Relaxed structures from a DFT study of the etch step (*Ge)(*GeH)(*Si)SiF + HF(g) → (*Ge)(*Si)SiF2 + *GeH2 (HF breaking the Si-Ge dimer bond) on Si0.5Ge0.5(100)-(2×1), with one H on each dimer atom

They can include metastable forms and reference structures, such as a clean host or a free molecule. Learned potentials proposed many of the starting structures, and made any amorphous part.

A slab (F2Ge28H24Si28), relaxed in r2SCAN+rVV10 with the first 32 atoms held:
82
Lattice="11.0667 0 0 0 11.0667 0 0 0 25" pbc="T T F"
H 3.598 0.842 6.015
H 9.121 0.841 6.005
H 4.704 1.916 6.021
H 10.257 1.954 6.036
H 0.807 3.582 6.037
H 6.372 3.599 6.016
H 1.93 4.685 6.029
H 7.483 4.721 6.046
H 9.133 6.326 6.044
H 3.584 6.371 6
H 4.724 7.489 6.036
H 10.237 7.505 6.044
H 0.831 9.102 6.049
H 6.342 9.119 6.042
H 1.928 10.234 6.016
H 7.467 10.225 6.018
Ge 2.767 0 6.959
Ge 8.3 0 6.959
Si 0 2.767 6.959
Ge 5.533 2.767 6.959
Ge 2.767 5.533 6.959
Si 8.3 5.533 6.959
Si 0 8.3 6.959
Si 5.533 8.3 6.959
Si 1.383 1.383 8.343
Ge 6.917 1.383 8.343
Si 4.15 4.15 8.343
Ge 9.683 4.15 8.343
Si 1.383 6.917 8.343
Si 6.917 6.917 8.343
Ge 4.15 9.683 8.343
Ge 9.683 9.683 8.343
Si 2.725 2.806 9.675
Si 0.05 5.512 9.701
Ge 5.533 5.534 9.721
Ge 2.754 8.279 9.742
Si 8.256 8.304 9.688
Si 5.548 11.05 9.715
Ge -0.001 0.044 9.761
Ge 8.335 2.738 9.786
Ge 4.117 1.385 10.991
Ge 9.666 6.901 10.983
Si 1.366 4.127 11.132
Si 6.936 4.162 11.056
Si 1.399 9.703 11.058
Si 9.715 1.395 11.231
Ge 4.165 6.922 11.221
Ge 6.902 9.668 11.167
Ge 5.544 2.776 12.369
Si 8.285 5.538 12.352
Ge 11.053 8.324 12.36
Si 2.775 11.05 12.364
Si 0.041 2.76 12.578
Ge 2.724 5.498 12.608
Si 5.533 8.314 12.643
Ge 8.339 11.053 12.636
Si 1.459 1.282 13.821
Ge 9.641 4.235 13.848
Si 7.001 6.855 13.828
Ge 6.826 1.425 13.937
Ge 4.205 4.072 13.945
Ge 1.288 6.991 13.925
Si 9.779 9.603 13.91
Si 4.08 9.771 13.858
Si 6.085 5.057 15.044
Si 4.996 0.45 15.129
Ge 3.258 2.167 15.15
Si 10.531 6.047 15.131
Ge 8.806 7.776 15.127
Ge 2.259 8.876 15.136
Si 0.504 10.588 15.07
Ge 7.793 3.306 15.152
H 5.351 0.056 16.521
H 10.872 5.646 16.527
F 5.433 8.174 16.493
H 0.154 11.006 16.46
H 2.827 2.528 16.579
H 8.171 3.005 16.611
F 5.714 5.561 16.568
H 8.381 8.142 16.553
H 2.626 8.534 16.584
H 5.503 7.263 16.692

A slab (F2Ge28H24Si28), relaxed in r2SCAN+rVV10 with the first 32 atoms held:
82
Lattice="11.0667 0 0 0 11.0667 0 0 0 25" pbc="T T F"
H 3.598 0.842 6.015
H 9.121 0.841 6.005
H 4.704 1.916 6.021
H 10.257 1.954 6.036
H 0.807 3.582 6.037
H 6.372 3.599 6.016
H 1.93 4.685 6.029
H 7.483 4.721 6.046
H 9.133 6.326 6.044
H 3.584 6.371 6
H 4.724 7.489 6.036
H 10.237 7.505 6.044
H 0.831 9.102 6.049
H 6.342 9.119 6.042
H 1.928 10.234 6.016
H 7.467 10.225 6.018
Ge 2.767 0 6.959
Ge 8.3 0 6.959
Si 0 2.767 6.959
Ge 5.533 2.767 6.959
Ge 2.767 5.533 6.959
Si 8.3 5.533 6.959
Si 0 8.3 6.959
Si 5.533 8.3 6.959
Si 1.383 1.383 8.343
Ge 6.917 1.383 8.343
Si 4.15 4.15 8.343
Ge 9.683 4.15 8.343
Si 1.383 6.917 8.343
Si 6.917 6.917 8.343
Ge 4.15 9.683 8.343
Ge 9.683 9.683 8.343
Si 2.726 2.807 9.674
Si 0.049 5.513 9.702
Ge 5.534 5.533 9.722
Ge 2.754 8.278 9.741
Si 8.257 8.304 9.687
Si 5.549 11.05 9.715
Ge 11.064 0.045 9.761
Ge 8.333 2.739 9.787
Ge 4.119 1.387 10.988
Ge 9.663 6.902 10.985
Si 1.368 4.127 11.13
Si 6.933 4.162 11.061
Si 1.397 9.702 11.055
Si 9.714 1.396 11.231
Ge 4.164 6.92 11.222
Ge 6.906 9.669 11.167
Ge 5.543 2.772 12.374
Si 8.282 5.539 12.357
Ge 11.054 8.323 12.361
Si 2.771 11.056 12.355
Si 0.043 2.761 12.573
Ge 2.728 5.492 12.612
Si 5.533 8.314 12.639
Ge 8.339 11.054 12.639
Si 1.462 1.287 13.817
Ge 9.644 4.234 13.841
Si 6.997 6.857 13.84
Si 4.084 9.784 13.844
Ge 6.827 1.425 13.945
Ge 1.289 6.988 13.926
Si 9.784 9.605 13.911
Ge 4.208 4.067 13.954
Si 4.991 0.458 15.136
Ge 7.807 3.303 15.15
Si 6.091 5.051 15.054
Si 10.531 6.043 15.131
Ge 8.811 7.779 15.127
Ge 2.266 8.879 15.123
Si 0.511 10.593 15.068
Ge 3.249 2.169 15.163
H 5.342 0.029 16.518
H 10.867 5.642 16.528
H 0.168 11.005 16.461
H 2.789 2.522 16.58
H 8.213 3.003 16.598
F 5.717 5.467 16.6
H 8.38 8.148 16.554
H 2.661 8.537 16.568
H 5.483 3.961 17.508
F 5.424 3.034 17.6

A slab (F2Ge28H24Si28), relaxed in r2SCAN+rVV10 with the first 32 atoms held:
82
Lattice="11.0667 0 0 0 11.0667 0 0 0 25" pbc="T T F"
H 3.598 0.842 6.015
H 9.121 0.841 6.005
H 4.704 1.916 6.021
H 10.257 1.954 6.036
H 0.807 3.582 6.037
H 6.372 3.599 6.016
H 1.93 4.685 6.029
H 7.483 4.721 6.046
H 9.133 6.326 6.044
H 3.584 6.371 6
H 4.724 7.489 6.036
H 10.237 7.505 6.044
H 0.831 9.102 6.049
H 6.342 9.119 6.042
H 1.928 10.234 6.016
H 7.467 10.225 6.018
Ge 2.767 0 6.959
Ge 8.3 0 6.959
Si 0 2.767 6.959
Ge 5.533 2.767 6.959
Ge 2.767 5.533 6.959
Si 8.3 5.533 6.959
Si 0 8.3 6.959
Si 5.533 8.3 6.959
Si 1.383 1.383 8.343
Ge 6.917 1.383 8.343
Si 4.15 4.15 8.343
Ge 9.683 4.15 8.343
Si 1.383 6.917 8.343
Si 6.917 6.917 8.343
Ge 4.15 9.683 8.343
Ge 9.683 9.683 8.343
Si 2.724 2.808 9.674
Si 0.048 5.512 9.702
Ge 5.534 5.533 9.721
Ge 2.755 8.278 9.741
Si 8.258 8.301 9.687
Si 5.548 11.049 9.714
Ge 11.065 0.046 9.76
Ge 8.334 2.74 9.787
Ge 4.117 1.388 10.986
Ge 9.664 6.899 10.987
Si 1.365 4.127 11.133
Si 6.938 4.165 11.061
Si 1.397 9.701 11.054
Si 9.717 1.399 11.231
Ge 4.163 6.918 11.221
Ge 6.906 9.666 11.165
Ge 5.542 2.776 12.365
Si 8.287 5.538 12.365
Ge 11.056 8.322 12.359
Si 2.77 11.056 12.355
Si 0.04 2.764 12.584
Ge 2.721 5.496 12.611
Si 5.538 8.308 12.638
Ge 8.343 11.052 12.629
Si 1.459 1.282 13.822
Si 7.001 6.854 13.845
Si 4.08 9.773 13.837
Ge 6.832 1.426 13.924
Ge 4.205 4.071 13.946
Ge 9.643 4.238 13.865
Ge 1.278 6.982 13.93
Si 9.782 9.603 13.904
Si 5 0.451 15.109
Ge 3.259 2.165 15.15
Si 6.082 5.049 15.055
Ge 8.809 7.79 15.136
Ge 2.265 8.871 15.122
Si 0.508 10.586 15.069
Ge 7.793 3.296 15.152
Si 10.525 6.052 15.158
H 5.355 0.039 16.499
H 10.885 5.658 16.548
H 8.375 8.198 16.547
H 0.163 10.998 16.461
H 2.838 2.517 16.584
H 8.161 2.966 16.604
F 5.731 5.498 16.597
H 2.665 8.533 16.566
H 7.193 5.655 17.558
F 8.111 5.65 17.721
